Relaxed crystal structures

Sc2BiSe (P63/mmc), relaxed in r2SCAN+rVV10:
{"group": "P6_3/mmc", "cell": {"a": 3.997, "c": 13.457}, "sites": [["Sc", "4f", "1/3", "2/3", 0.1117], ["Se", "2a", 0, 0, 0], ["Bi", "2d", "1/3", "2/3", 0.75]]}

Sc2BiSe (P63/mmc), relaxed in r2SCAN+rVV10:
{"group": "P6_3/mmc", "cell": {"a": 4.005, "c": 13.64}, "sites": [["Sc", "4f", "1/3", "2/3", 0.1309], ["Bi", "2a", 0, 0, 0], ["Se", "2d", "1/3", "2/3", 0.75]]}

Sc3Bi2Se (P63/mmc), relaxed in r2SCAN+rVV10:
{"group": "P6_3/mmc", "cell": {"a": 4.105, "c": 20.583}, "sites": [["Sc", "2a", 0, 0, 0], ["Sc", "4e", 0, 0, 0.1725], ["Bi", "4f", "1/3", "2/3", 0.9133], ["Se", "2c", "1/3", "2/3", 0.25]]}
